Relaxed point defects in RuGa3 (P42/mnm)

Each is one defect in a periodic cell, named by the atoms that it adds and removes. Nearby atoms may have rearranged, and its site needn't be the most stable one. Unless it was free, the lattice is the bulk crystal's, which may come from another functional.

One Ru vacancy (Ga48Ru15, charge -2), relaxed in r2SCAN:
63
Lattice="6.4605 6.4605 -6.7273 6.4605 -6.4605 -6.7273 -6.4605 6.4605 -6.7273" pbc="T T T"
Ru 4.264 8.649 -16.854
Ga 6.445 3.265 -16.775
Ga 3.254 6.445 -16.785
Ga 8.698 2.234 -15.258
Ga 2.226 8.722 -15.254
Ga 4.18 4.18 -15.156
Ga 2.222 2.238 -14.911
Ga 9.696 0.012 -13.461
Ru 7.491 1.046 -13.461
Ga 6.484 3.247 -13.461
Ru 5.457 5.446 -13.458
Ga 3.25 6.499 -13.46
Ru 1.036 7.517 -13.461
Ga 0.044 9.72 -13.463
Ga 1.018 -0.826 -11.953
Ga -0.899 1.013 -11.973
Ga 2.221 2.238 -12.005
Ga 7.466 -0.997 -11.851
Ga 5.413 0.978 -11.925
Ga 0.998 5.436 -11.929
Ga -1.009 7.462 -11.85
Ga 4.182 4.182 -11.762
Ga 8.699 2.233 -11.664
Ga 2.223 8.725 -11.668
Ga 3.132 0.058 -10.218
Ga 0.06 3.115 -10.231
Ru 2.204 -2.175 -10.12
Ru 8.668 -2.201 -10.062
Ru 4.247 2.2 -10.135
Ga 6.447 3.258 -10.148
Ru 2.207 4.261 -10.132
Ga 3.253 6.447 -10.135
Ru 4.263 8.65 -10.067
Ru -2.213 8.661 -10.058
Ga 6.521 -3.346 -9.96
Ga -3.329 6.52 -9.977
Ga 4.207 -2.167 -8.556
Ga 2.21 2.229 -8.566
Ga -2.16 4.19 -8.55
Ga 4.229 4.207 -8.53
Ga 1.012 -0.979 -8.325
Ga 7.458 -1.025 -8.266
Ga -0.991 0.997 -8.332
Ga 5.452 1 -8.343
Ga 1.006 5.463 -8.341
Ga -1.046 7.438 -8.269
Ga 6.221 -3.346 -6.735
Ru 5.408 -1.005 -6.733
Ga 3.232 0.04 -6.734
Ru 1.037 1.052 -6.733
Ga 0.039 3.233 -6.733
Ru -0.997 5.399 -6.732
Ru 5.404 5.392 -6.735
Ga -3.342 6.241 -6.73
Ga 1.012 -0.977 -5.14
Ga -0.991 0.999 -5.133
Ga 4.205 -2.17 -4.912
Ga 2.209 2.228 -4.899
Ga -2.159 4.187 -4.916
Ga 4.227 4.205 -4.94
Ru 2.203 -2.175 -3.345
Ga 1.015 -0.828 -1.517
Ga -0.903 1.019 -1.487

One Ru vacancy (Ga48Ru15, charge +1, atomic moments summing to 0.6 μB), relaxed in r2SCAN:
63
Lattice="6.4605 6.4605 -6.7273 6.4605 -6.4605 -6.7273 -6.4605 6.4605 -6.7273" pbc="T T T"
Ga 5.465 7.434 -18.609
Ga 6.452 3.236 -16.767
Ga 3.207 6.454 -16.774
Ru 4.257 8.643 -16.838
Ga 2.217 8.712 -15.25
Ga 2.149 2.15 -15.204
Ga 8.691 2.24 -15.247
Ga 4.196 4.203 -15.197
Ga 5.464 7.452 -15.047
Ga 3.168 0.089 -13.456
Ru 7.492 1.046 -13.461
Ga 0.158 3.169 -13.456
Ga 6.468 3.241 -13.46
Ru 5.439 5.434 -13.459
Ga 3.238 6.483 -13.461
Ru 1.023 7.517 -13.461
Ga 0.021 9.713 -13.466
Ga 7.453 -0.997 -11.868
Ga 1.03 -0.927 -11.917
Ga 5.448 0.988 -11.891
Ga 0.998 5.484 -11.882
Ga -1.01 7.454 -11.87
Ga 5.461 7.455 -11.875
Ga 2.154 2.155 -11.716
Ga 8.691 2.239 -11.676
Ga 4.197 4.204 -11.721
Ga 2.214 8.715 -11.673
Ga 6.454 3.233 -10.152
Ru 2.195 -2.177 -10.113
Ru 8.663 -2.207 -10.082
Ga 3.206 0.016 -10.106
Ru 4.246 2.203 -10.11
Ga 0.013 3.19 -10.124
Ru 2.202 4.254 -10.111
Ga 3.205 6.457 -10.149
Ru 4.256 8.644 -10.081
Ru -2.215 8.663 -10.082
Ga 4.238 -2.235 -8.513
Ga 2.212 2.234 -8.528
Ga -2.216 4.228 -8.515
Ga 4.239 4.232 -8.53
Ga 0.995 -0.982 -8.322
Ga 7.459 -0.977 -8.313
Ga 5.451 0.99 -8.325
Ga 0.991 5.463 -8.325
Ga -1.013 7.447 -8.302
Ga 5.473 7.435 -8.317
Ru 5.442 -1.049 -6.733
Ga 3.237 -0.004 -6.732
Ru 1.034 1.044 -6.732
Ga -0.004 3.237 -6.732
Ru -1.024 5.429 -6.732
Ru 5.475 5.48 -6.736
Ga 3.22 6.452 -6.736
Ga 0.995 -0.98 -5.141
Ga 4.238 -2.238 -4.956
Ga -2.218 4.226 -4.951
Ga 2.211 2.233 -4.934
Ga 4.241 4.231 -4.938
Ru 2.197 -2.179 -3.354
Ga 3.21 0.014 -3.361
Ga 0.012 3.193 -3.339
Ga 1.038 -0.919 -1.549

One Ga vacancy (Ga47Ru16, charge +1), relaxed in r2SCAN:
63
Lattice="6.4605 6.4605 -6.7273 6.4605 -6.4605 -6.7273 -6.4605 6.4605 -6.7273" pbc="T T T"
Ru 4.252 8.654 -16.835
Ga 8.663 2.233 -15.261
Ga 4.254 4.226 -15.262
Ga 2.243 2.252 -15.218
Ga 2.214 8.686 -15.242
Ga 7.437 5.449 -15.061
Ga 9.69 0.011 -13.46
Ga 3.263 0.076 -13.456
Ru 7.494 1.029 -13.46
Ru 1.07 1.056 -13.46
Ga 6.458 3.23 -13.46
Ru 5.421 5.43 -13.46
Ga 3.225 6.447 -13.461
Ru 1.022 7.465 -13.46
Ga 0.996 -0.97 -11.875
Ga 7.448 -1.011 -11.871
Ga 5.479 1.01 -11.858
Ga 7.438 5.45 -11.858
Ga -1.004 7.432 -11.878
Ga -0.956 0.972 -11.837
Ga 0.945 5.487 -11.835
Ga 2.243 2.249 -11.7
Ga 8.661 2.232 -11.657
Ga 4.254 4.227 -11.658
Ga 2.212 8.686 -11.676
Ga -0.003 3.23 -10.208
Ru 2.202 -2.197 -10.117
Ru 8.663 -2.195 -10.085
Ga 3.228 -0.001 -10.094
Ga 9.688 -0.002 -10.096
Ru 4.252 2.195 -10.075
Ga 6.457 3.231 -10.088
Ru 2.203 4.266 -10.108
Ga 3.227 6.46 -10.097
Ru -2.209 8.656 -10.117
Ru 4.251 8.654 -10.084
Ga -0.003 9.688 -10.102
Ga 6.457 -3.231 -9.985
Ga 4.211 -2.254 -8.489
Ga 2.212 2.23 -8.525
Ga -2.216 4.23 -8.527
Ga 4.244 4.235 -8.517
Ga 7.408 -0.973 -8.357
Ga -0.993 1.007 -8.323
Ga 5.458 0.969 -8.316
Ga 0.987 5.451 -8.323
Ga -0.985 7.469 -8.334
Ru 5.383 -1.058 -6.731
Ga 3.19 -0.079 -6.732
Ru 1.027 1.026 -6.732
Ga -0.003 3.229 -6.733
Ga 6.459 3.23 -6.732
Ru -1.034 5.432 -6.733
Ru 5.433 5.455 -6.732
Ga -0.995 1.01 -5.144
Ga 4.211 -2.252 -4.971
Ga 4.24 4.231 -4.952
Ga 2.21 2.228 -4.938
Ga -2.217 4.229 -4.94
Ga 3.227 -0.001 -3.366
Ru 2.202 -2.197 -3.348
Ga 0.995 -0.973 -1.589
Ga -0.951 0.973 -1.63

One interstitial Ru atom (Ga48Ru17, charge +2), relaxed in r2SCAN:
65
Lattice="6.4605 6.4605 -6.7273 6.4605 -6.4605 -6.7273 -6.4605 6.4605 -6.7273" pbc="T T T"
Ga 6.447 3.287 -16.864
Ru 4.251 8.657 -16.819
Ga 8.658 2.225 -15.273
Ga 2.233 2.308 -15.224
Ga 4.17 4.226 -15.231
Ga 2.221 8.709 -15.235
Ga 7.442 5.477 -15.052
Ga 5.453 7.419 -15.06
Ga 9.721 0.097 -13.458
Ru 7.464 1.007 -13.459
Ru 1.073 1.065 -13.458
Ru 4.311 2.178 -13.456
Ga 6.636 3.282 -13.453
Ru 5.402 5.384 -13.458
Ga 3.215 6.49 -13.461
Ru 1.015 7.505 -13.458
Ga 0.999 -0.989 -11.878
Ga -0.97 1.013 -11.865
Ga 0.99 5.475 -11.87
Ga 5.449 7.419 -11.857
Ga -1.012 7.466 -11.882
Ga 7.465 -0.998 -11.848
Ga 5.573 0.886 -11.692
Ga 2.232 2.31 -11.692
Ga 4.169 4.228 -11.682
Ga 2.221 8.706 -11.68
Ga 8.66 2.221 -11.642
Ga 6.46 -3.23 -10.079
Ru 2.205 -2.189 -10.095
Ru 8.661 -2.189 -10.116
Ga 3.184 0.014 -10.051
Ga 9.682 0.003 -10.081
Ru 4.261 2.19 -10.106
Ga -0.001 3.232 -10.105
Ga 6.447 3.287 -10.053
Ru 2.202 4.271 -10.072
Ga 3.221 6.464 -10.106
Ru -2.198 8.65 -10.082
Ru 4.25 8.657 -10.096
Ga 4.221 -2.231 -8.507
Ga 2.2 2.249 -8.516
Ga -2.209 4.249 -8.545
Ga 4.22 4.242 -8.509
Ga -0.885 7.35 -8.494
Ga 7.449 -0.986 -8.32
Ga 5.449 1.005 -8.308
Ga 1.004 5.463 -8.34
Ga 6.429 -3.215 -6.73
Ru 5.417 -1.023 -6.731
Ga 3.213 0.01 -6.733
Ru 0.996 1.032 -6.73
Ga -0.085 3.208 -6.727
Ga 6.452 3.241 -6.731
Ru 5.437 5.45 -6.73
Ru -1.002 5.451 -6.73
Ga -3.275 6.311 -6.737
Ga 0.981 -0.98 -5.134
Ga 4.22 -2.233 -4.956
Ga 4.219 4.241 -4.952
Ga 2.2 2.249 -4.944
Ga -2.212 4.248 -4.917
Ru 2.205 -2.19 -3.367
Ga 3.185 0.013 -3.412
Ga 0.996 -0.99 -1.586
Ga -0.973 1.012 -1.595

One interstitial Ga atom (Ga49Ru16, charge +1), relaxed in r2SCAN:
65
Lattice="6.4605 6.4605 -6.7273 6.4605 -6.4605 -6.7273 -6.4605 6.4605 -6.7273" pbc="T T T"
Ga 7.444 5.44 -18.584
Ga 5.462 7.451 -18.6
Ga 3.249 6.467 -16.816
Ga 6.46 3.243 -16.749
Ga 2.22 8.701 -15.256
Ga 8.712 2.25 -15.23
Ga 4.242 4.258 -15.222
Ru 1.05 1.027 -13.458
Ru 7.502 1.05 -13.458
Ga 3.356 2.463 -13.453
Ga 6.493 3.268 -13.459
Ru 5.512 5.501 -13.457
Ga 3.277 6.505 -13.46
Ru 1.042 7.499 -13.459
Ga 0.01 9.683 -13.459
Ga 7.489 -0.961 -11.875
Ga 5.445 0.997 -11.911
Ga 1.041 5.46 -11.895
Ga -0.97 7.451 -11.862
Ga 8.711 2.248 -11.685
Ga 4.241 4.259 -11.694
Ga 2.219 8.701 -11.661
Ga 1.987 2.104 -11.375
Ga 6.442 -3.154 -10.155
Ga 6.46 3.241 -10.166
Ru 2.218 -2.195 -10.091
Ru 8.683 -2.181 -10.107
Ga 3.266 -0.015 -10.07
Ru -2.191 2.198 -10.096
Ru 4.264 2.187 -10.082
Ru 2.222 4.28 -10.083
Ga -3.194 6.445 -10.119
Ga 3.247 6.468 -10.101
Ru -2.197 8.647 -10.105
Ga -0.02 3.307 -10.03
Ga 8.453 -4.354 -8.809
Ga 4.25 -2.235 -8.511
Ga 2.288 2.261 -8.47
Ga -2.213 4.207 -8.514
Ga 4.264 4.225 -8.521
Ga 1.041 -0.966 -8.313
Ga 7.502 -1.002 -8.294
Ga -0.959 1.021 -8.316
Ga 5.489 0.989 -8.327
Ga 7.446 5.441 -8.332
Ga 1.03 5.499 -8.312
Ga 5.463 7.448 -8.319
Ga -1.016 7.456 -8.277
Ga 6.451 -3.236 -6.732
Ru 5.458 -1.039 -6.73
Ga 3.266 -0.004 -6.73
Ru 1.086 1.067 -6.73
Ga 0.059 3.243 -6.73
Ru -0.996 5.403 -6.73
Ru 5.453 5.424 -6.731
Ga -3.28 6.193 -6.73
Ga 3.242 6.46 -6.731
Ga 1.04 -0.965 -5.146
Ga -0.96 1.023 -5.146
Ga 4.248 -2.237 -4.951
Ga 2.285 2.261 -4.989
Ga -2.212 4.207 -4.948
Ga 4.264 4.223 -4.942
Ru 2.218 -2.195 -3.371
Ru -2.191 2.2 -3.364

One interstitial Ga atom (Ga49Ru16, charge +3), loosely relaxed in r2SCAN:
65
Lattice="6.4605 6.4605 -6.7273 6.4605 -6.4605 -6.7273 -6.4605 6.4605 -6.7273" pbc="T T T"
Ga 7.441 5.474 -18.577
Ru 4.258 8.657 -16.815
Ga 2.049 2.215 -15.394
Ga 4.269 4.37 -15.377
Ga 8.713 2.241 -15.246
Ga 2.224 8.7 -15.234
Ga 5.452 7.45 -15.034
Ga 9.716 0.005 -13.459
Ru 7.527 1.029 -13.458
Ru 1.059 1.075 -13.457
Ga 3.936 2.425 -13.455
Ga 6.632 3.265 -13.457
Ru 5.398 5.382 -13.457
Ga 3.21 6.489 -13.459
Ru 1.011 7.497 -13.458
Ga 0.024 9.697 -13.456
Ga 7.481 -0.993 -11.891
Ga -0.98 0.997 -11.857
Ga 0.992 5.473 -11.857
Ga -1.01 7.472 -11.865
Ga 5.45 7.452 -11.884
Ga 5.528 0.935 -11.835
Ga 8.713 2.24 -11.671
Ga 2.224 8.699 -11.683
Ga 2.046 2.21 -11.518
Ga 4.27 4.371 -11.537
Ga 6.436 -3.18 -10.14
Ru 2.211 -2.197 -10.099
Ru 8.677 -2.195 -10.132
Ga 3.244 -0.015 -10.103
Ga 9.653 0.028 -10.146
Ru 4.244 2.203 -10.119
Ga 6.479 3.211 -10.099
Ru 2.217 4.265 -10.057
Ga -3.219 6.447 -10.084
Ru -2.217 8.663 -10.069
Ru 4.258 8.657 -10.1
Ga 0.017 9.673 -10.089
Ga -0.025 3.28 -10.049
Ga 3.193 6.489 -10.041
Ga 4.248 -2.229 -8.525
Ga 2.229 2.216 -8.496
Ga -2.212 4.208 -8.517
Ga 4.256 4.236 -8.503
Ga -0.933 7.398 -8.353
Ga 1 -0.984 -8.337
Ga 7.452 -0.99 -8.331
Ga 5.453 1.01 -8.325
Ga 1.019 5.467 -8.3
Ga 7.442 5.474 -8.337
Ga 6.428 -3.213 -6.73
Ru 5.427 -1.019 -6.73
Ga 3.225 -0.035 -6.731
Ru 1.027 1.008 -6.731
Ga 0.007 3.211 -6.73
Ru -1.002 5.395 -6.732
Ru 5.458 5.434 -6.73
Ga -3.277 6.238 -6.734
Ga 0.999 -0.982 -5.123
Ga 2.227 2.216 -4.964
Ga 4.252 4.235 -4.959
Ga 4.246 -2.228 -4.937
Ga -2.213 4.209 -4.946
Ru 2.211 -2.196 -3.363
Ga -0.98 0.996 -1.603

One interstitial Ga atom (Ga49Ru16, charge -1), loosely relaxed in r2SCAN:
65
Lattice="6.4605 6.4605 -6.7273 6.4605 -6.4605 -6.7273 -6.4605 6.4605 -6.7273" pbc="T T T"
Ga 7.47 5.44 -18.613
Ga 5.47 7.432 -18.604
Ga 6.445 3.252 -16.758
Ru 4.268 8.641 -16.831
Ga 2.091 2.262 -15.35
Ga 4.2 4.329 -15.298
Ga 2.218 8.698 -15.259
Ga 8.713 2.244 -15.234
Ru 1.016 1.016 -13.458
Ru 7.546 1.034 -13.46
Ga 3.82 2.514 -13.451
Ga 6.512 3.226 -13.458
Ru 5.475 5.46 -13.457
Ga 3.258 6.494 -13.457
Ru 1.038 7.495 -13.459
Ga 0.017 9.678 -13.458
Ga 7.45 -0.967 -11.888
Ga 5.459 0.978 -11.919
Ga 1.019 5.467 -11.875
Ga -0.999 7.452 -11.864
Ga 8.711 2.242 -11.683
Ga 2.218 8.699 -11.658
Ga 2.085 2.262 -11.563
Ga 4.198 4.333 -11.616
Ga 6.446 3.251 -10.156
Ru 2.216 -2.196 -10.091
Ru 8.649 -2.166 -10.139
Ga 3.219 0.014 -10.137
Ga 9.672 0.011 -10.125
Ru 4.244 2.205 -10.089
Ga -0.009 3.253 -10.063
Ga -3.239 6.474 -10.051
Ga 3.212 6.473 -10.061
Ru 4.269 8.643 -10.086
Ru -2.216 8.665 -10.101
Ru 2.187 4.296 -10.048
Ga 4.241 -2.227 -8.522
Ga 2.256 2.243 -8.496
Ga -2.217 4.185 -8.511
Ga 4.243 4.204 -8.506
Ga 1.041 -0.996 -8.296
Ga 7.48 -0.996 -8.312
Ga -0.974 0.988 -8.323
Ga 5.464 0.991 -8.327
Ga 7.472 5.439 -8.302
Ga 0.987 5.494 -8.302
Ga -1.005 7.442 -8.267
Ga 5.473 7.431 -8.316
Ga 6.438 -3.251 -6.732
Ru 5.453 -1.046 -6.731
Ga 3.256 -0.009 -6.731
Ru 1.063 1.034 -6.731
Ga 0.076 3.219 -6.729
Ru -1.008 5.346 -6.731
Ru 5.444 5.397 -6.731
Ga -3.239 6.324 -6.732
Ga 3.241 6.417 -6.732
Ga 1.042 -0.995 -5.166
Ga -0.974 0.989 -5.138
Ga 2.254 2.242 -4.963
Ga 4.241 4.204 -4.957
Ga 4.24 -2.229 -4.941
Ga -2.218 4.187 -4.95
Ru 2.217 -2.196 -3.371
Ga -0.008 3.255 -3.398

Ru in place of one Ga atom (Ga47Ru17, charge +1, atomic moments summing to 2 μB), relaxed in r2SCAN:
64
Lattice="6.4605 6.4605 -6.7273 6.4605 -6.4605 -6.7273 -6.4605 6.4605 -6.7273" pbc="T T T"
Ga 7.454 5.417 -18.559
Ru 4.254 8.656 -16.852
Ga 6.46 3.23 -16.764
Ga 8.654 2.196 -15.246
Ga 4.265 4.266 -15.247
Ga 2.228 8.701 -15.249
Ga 2.194 2.309 -15.113
Ru 1.089 0.874 -13.457
Ru 7.48 1.011 -13.457
Ga 6.46 3.231 -13.457
Ru 5.439 5.45 -13.457
Ga 3.236 6.484 -13.456
Ru 1.041 7.513 -13.457
Ga -0.992 1.122 -12
Ga 0.987 5.343 -11.998
Ga 7.455 -1.008 -11.85
Ga 5.436 0.986 -11.898
Ga 2.194 2.309 -11.801
Ga -0.996 7.506 -11.831
Ga 8.653 2.194 -11.666
Ga 4.265 4.266 -11.667
Ga 2.229 8.7 -11.665
Ga -0.002 3.231 -10.202
Ga 6.459 3.231 -10.151
Ru 8.664 -2.195 -10.062
Ga 3.229 0 -10.092
Ga 9.69 0 -10.093
Ru 4.227 2.217 -10.141
Ru 2.203 4.266 -10.125
Ga 3.229 6.461 -10.093
Ru 4.255 8.656 -10.062
Ga 6.46 -3.23 -9.99
Ru 2.231 -2.216 -10.046
Ru -2.233 8.678 -10.045
Ga 2.181 2.232 -8.564
Ga -2.183 4.231 -8.565
Ga 4.229 4.223 -8.523
Ga 4.266 -2.31 -8.385
Ga 5.465 1.043 -8.356
Ga 7.453 5.418 -8.357
Ga 1.022 -0.986 -8.288
Ga -0.996 1.008 -8.336
Ga 0.993 5.452 -8.336
Ga -1.024 7.447 -8.287
Ga 7.45 -1.124 -8.185
Ru 6.459 -3.23 -6.725
Ru 5.369 -0.873 -6.728
Ga 3.219 0.143 -6.73
Ru 1.008 1.058 -6.73
Ga -0.001 3.231 -6.73
Ga 6.459 3.231 -6.73
Ru -1.01 5.403 -6.729
Ru 5.416 5.409 -6.729
Ga -3.222 6.319 -6.731
Ga 3.221 6.438 -6.733
Ga 1.022 -0.986 -5.172
Ga 4.26 -2.307 -5.074
Ga -0.996 1.009 -5.123
Ga 2.181 2.23 -4.894
Ga -2.184 4.23 -4.895
Ga 4.229 4.219 -4.939
Ru 2.23 -2.216 -3.414
Ga 3.229 0 -3.365
Ga -0.99 1.122 -1.46

Ru in place of one Ga atom (Ga47Ru17, charge -1, atomic moments summing to 1.8 μB), relaxed in r2SCAN:
64
Lattice="6.4605 6.4605 -6.7273 6.4605 -6.4605 -6.7273 -6.4605 6.4605 -6.7273" pbc="T T T"
Ga 6.454 3.219 -16.795
Ru 8.651 4.254 -16.792
Ga 3.214 6.453 -16.8
Ru 4.238 8.639 -16.795
Ga 2.215 2.223 -15.283
Ga 8.684 2.228 -15.228
Ga 4.206 4.198 -15.239
Ga 2.217 8.697 -15.227
Ga 7.437 5.439 -15.01
Ga 5.423 7.424 -15.013
Ru 1.002 1.013 -13.575
Ga 9.7 0.018 -13.448
Ru 7.481 1.03 -13.44
Ga 6.447 3.214 -13.43
Ru 5.391 5.383 -13.45
Ga 3.212 6.452 -13.419
Ru 1.023 7.499 -13.436
Ga 0.027 9.708 -13.422
Ga 3.266 0.124 -13.321
Ga 0.127 3.268 -13.342
Ga 7.46 -1.022 -11.892
Ga 7.424 5.45 -11.868
Ga 5.432 7.424 -11.874
Ga -1.024 7.453 -11.889
Ga 0.986 -0.93 -11.809
Ga -0.938 0.982 -11.803
Ga 5.498 1.004 -11.793
Ga 4.045 4.03 -11.812
Ga 1.006 5.51 -11.797
Ga 8.679 2.224 -11.652
Ga 2.22 8.693 -11.65
Ru 1.945 1.93 -11.481
Ga 3.102 0.06 -10.177
Ga 0.056 3.091 -10.19
Ga 6.45 -3.245 -10.074
Ru 8.655 -2.198 -10.102
Ga 6.448 3.268 -10.069
Ga 3.275 6.441 -10.079
Ru -2.208 8.642 -10.1
Ru 4.242 8.652 -10.097
Ru 4.264 2.238 -10.028
Ru 2.243 4.268 -10.045
Ga 2.154 2.162 -8.582
Ga 4.232 -2.223 -8.509
Ga -2.215 4.218 -8.513
Ga 4.234 4.226 -8.456
Ga 7.46 -0.999 -8.299
Ga 5.444 0.989 -8.286
Ga 0.993 5.452 -8.302
Ga -1.02 7.446 -8.294
Ga 5.45 7.467 -8.323
Ru 5.444 -1.05 -6.709
Ga 3.217 -0.021 -6.745
Ru 0.998 1.011 -6.72
Ga -0.022 3.216 -6.742
Ru -1.044 5.426 -6.712
Ru 5.438 5.432 -6.685
Ga 4.249 -2.258 -4.927
Ga 2.209 2.221 -4.949
Ga -2.243 4.237 -4.919
Ga 4.224 4.208 -4.944
Ru 2.201 -2.201 -3.373
Ga 3.223 -0.012 -3.368
Ga 1.013 -0.998 -1.6

Ru in place of one Ga atom (Ga47Ru17, charge -3, atomic moments summing to 1.8 μB), loosely relaxed in r2SCAN:
64
Lattice="6.4605 6.4605 -6.7273 6.4605 -6.4605 -6.7273 -6.4605 6.4605 -6.7273" pbc="T T T"
Ga 6.442 3.237 -16.806
Ru 8.632 4.277 -16.8
Ga 3.235 6.443 -16.807
Ru 4.265 8.619 -16.806
Ga 2.197 2.209 -15.29
Ga 8.672 2.25 -15.228
Ga 4.202 4.192 -15.222
Ga 2.231 8.679 -15.238
Ga 7.444 5.447 -15.001
Ga 5.432 7.427 -15.008
Ru 0.955 0.962 -13.65
Ru 7.478 1.048 -13.432
Ga 6.428 3.216 -13.401
Ru 5.397 5.389 -13.438
Ga 3.213 6.433 -13.39
Ru 1.037 7.496 -13.432
Ga 0.008 9.688 -13.44
Ga 3.237 0.168 -13.237
Ga 0.189 3.244 -13.241
Ga 7.445 -1.011 -11.882
Ga 0.996 -0.939 -11.873
Ga -0.963 0.984 -11.884
Ga 7.446 5.451 -11.871
Ga -1.012 7.425 -11.871
Ga 5.435 7.435 -11.87
Ga 5.476 0.986 -11.78
Ga 4.021 4.028 -11.768
Ga 0.996 5.494 -11.778
Ga 8.691 2.221 -11.652
Ru 2.034 2.02 -11.595
Ga 2.211 8.708 -11.649
Ga 0.126 3.028 -10.255
Ga 3.037 0.117 -10.239
Ru 8.65 -2.197 -10.093
Ga 6.458 3.277 -10.076
Ga -3.232 6.437 -10.06
Ga 3.275 6.459 -10.079
Ru -2.209 8.634 -10.092
Ru 4.23 8.673 -10.104
Ga 6.437 -3.229 -10.05
Ru 4.312 2.226 -9.991
Ru 2.23 4.325 -9.99
Ga 2.179 2.198 -8.58
Ga 4.216 -2.201 -8.515
Ga -2.191 4.201 -8.52
Ga 4.23 4.222 -8.468
Ga 7.462 -1.011 -8.276
Ga 5.465 0.968 -8.282
Ga 7.483 5.421 -8.323
Ga 0.967 5.473 -8.284
Ga -1.035 7.443 -8.272
Ga 5.421 7.469 -8.33
Ga 3.228 -0.006 -6.767
Ga -0.013 3.225 -6.773
Ru 5.444 -1.061 -6.706
Ru 1 1.018 -6.707
Ru -1.052 5.425 -6.703
Ru 5.406 5.398 -6.693
Ga 3.22 6.456 -6.74
Ga 4.266 -2.279 -4.934
Ga 2.204 2.22 -4.934
Ga 4.208 4.191 -4.948
Ga -2.262 4.253 -4.924
Ru 2.222 -2.216 -3.381

Ru in place of one Ga atom (Ga47Ru17, charge -2, atomic moments summing to 2.7 μB), relaxed in r2SCAN:
64
Lattice="6.4605 6.4605 -6.7273 6.4605 -6.4605 -6.7273 -6.4605 6.4605 -6.7273" pbc="T T T"
Ga 6.439 3.242 -16.793
Ga 3.23 6.439 -16.798
Ru 4.268 8.618 -16.805
Ga 2.209 2.208 -15.256
Ga 8.66 2.255 -15.226
Ga 4.207 4.201 -15.22
Ga 2.235 8.679 -15.226
Ga 7.454 5.457 -15.004
Ga 5.441 7.431 -15.006
Ru 0.936 0.949 -13.625
Ru 7.463 1.043 -13.431
Ga 6.437 3.222 -13.413
Ru 5.407 5.399 -13.437
Ga 3.222 6.451 -13.392
Ru 1.033 7.497 -13.428
Ga -0.021 9.678 -13.421
Ga 3.225 0.121 -13.261
Ga 0.181 3.245 -13.289
Ga 0.995 -0.988 -11.905
Ga 7.44 -1.01 -11.867
Ga -0.98 0.994 -11.884
Ga 7.448 5.446 -11.868
Ga -1.009 7.426 -11.858
Ga 5.44 7.437 -11.861
Ga 5.455 0.997 -11.791
Ga 4.036 4.032 -11.804
Ga 1.01 5.487 -11.804
Ru 2.171 2.083 -11.671
Ga 8.691 2.214 -11.655
Ga 2.206 8.711 -11.65
Ga 3.052 0.119 -10.261
Ga 0.108 3.03 -10.276
Ru 2.173 -2.173 -10.08
Ru 8.648 -2.204 -10.079
Ga 6.46 3.274 -10.069
Ga -3.219 6.433 -10.071
Ga 3.243 6.463 -10.083
Ru -2.215 8.635 -10.083
Ru 4.222 8.673 -10.099
Ga 6.433 -3.231 -10.035
Ru 4.303 2.239 -9.982
Ru 2.224 4.298 -10.014
Ga 4.209 -2.198 -8.51
Ga 2.213 2.206 -8.53
Ga -2.191 4.2 -8.517
Ga 4.222 4.235 -8.47
Ga 7.463 -1.003 -8.276
Ga 5.46 0.972 -8.276
Ga 7.496 5.42 -8.318
Ga 0.963 5.462 -8.295
Ga -1.043 7.444 -8.268
Ga 5.39 7.465 -8.319
Ru 5.445 -1.058 -6.702
Ga 3.23 -0.014 -6.748
Ru 1.011 1.023 -6.706
Ga -0.012 3.223 -6.742
Ru -1.047 5.419 -6.707
Ru 5.395 5.403 -6.695
Ga 3.198 6.444 -6.744
Ga 4.261 -2.277 -4.935
Ga 2.202 2.217 -4.923
Ga -2.257 4.247 -4.925
Ga 4.2 4.189 -4.944
Ru 2.224 -2.222 -3.375

Ru in place of one Ga atom (Ga47Ru17, charge -4, atomic moments summing to 0.9 μB), loosely relaxed in r2SCAN:
64
Lattice="6.4605 6.4605 -6.7273 6.4605 -6.4605 -6.7273 -6.4605 6.4605 -6.7273" pbc="T T T"
Ru 8.653 4.247 -16.784
Ru 4.231 8.637 -16.784
Ga 2.221 2.231 -15.305
Ga 8.682 2.233 -15.233
Ga 4.203 4.191 -15.243
Ga 2.214 8.692 -15.239
Ga 7.448 5.445 -15.006
Ga 5.426 7.422 -15.015
Ru 0.988 0.99 -13.692
Ru 5.388 5.376 -13.452
Ga 9.717 0.036 -13.435
Ru 7.489 1.043 -13.441
Ga 6.426 3.207 -13.42
Ga 3.206 6.426 -13.402
Ru 1.034 7.507 -13.437
Ga 0.041 9.72 -13.421
Ga 3.234 0.171 -13.248
Ga 0.199 3.241 -13.231
Ga 7.445 -1.003 -11.894
Ga 7.436 5.449 -11.881
Ga -1.002 7.421 -11.882
Ga 5.432 7.426 -11.88
Ga 1.017 -0.845 -11.801
Ga -0.862 0.999 -11.799
Ga 5.473 1 -11.808
Ga 1.004 5.498 -11.796
Ga 8.683 2.226 -11.651
Ga 4.049 4.039 -11.747
Ga 2.22 8.697 -11.647
Ru 1.832 1.856 -11.429
Ga 3.07 0.083 -10.18
Ga 0.075 3.078 -10.186
Ga 6.454 -3.254 -10.063
Ru 8.654 -2.182 -10.114
Ga 9.696 -0.007 -10.096
Ga 6.445 3.284 -10.072
Ga 3.298 6.444 -10.072
Ru -2.196 8.638 -10.116
Ru 4.242 8.657 -10.109
Ga -0.007 9.703 -10.103
Ru 4.315 2.214 -10.014
Ru 2.225 4.329 -10.017
Ga 2.112 2.13 -8.688
Ga 4.235 -2.22 -8.513
Ga -2.207 4.218 -8.52
Ga 4.194 4.187 -8.431
Ga 7.455 -1.01 -8.289
Ga 5.457 0.98 -8.281
Ga 7.475 5.428 -8.322
Ga 0.991 5.466 -8.283
Ga -1.028 7.435 -8.293
Ga 5.425 7.477 -8.314
Ga 3.225 0.006 -6.773
Ga -0.004 3.222 -6.781
Ru 5.448 -1.063 -6.711
Ru 0.983 1.004 -6.708
Ru -1.049 5.429 -6.709
Ru 5.423 5.417 -6.682
Ga 2.213 2.231 -4.962
Ga 4.216 4.201 -4.961
Ga 4.26 -2.278 -4.936
Ga -2.26 4.25 -4.925
Ru 2.205 -2.205 -3.39
Ga 3.211 -0.01 -3.358
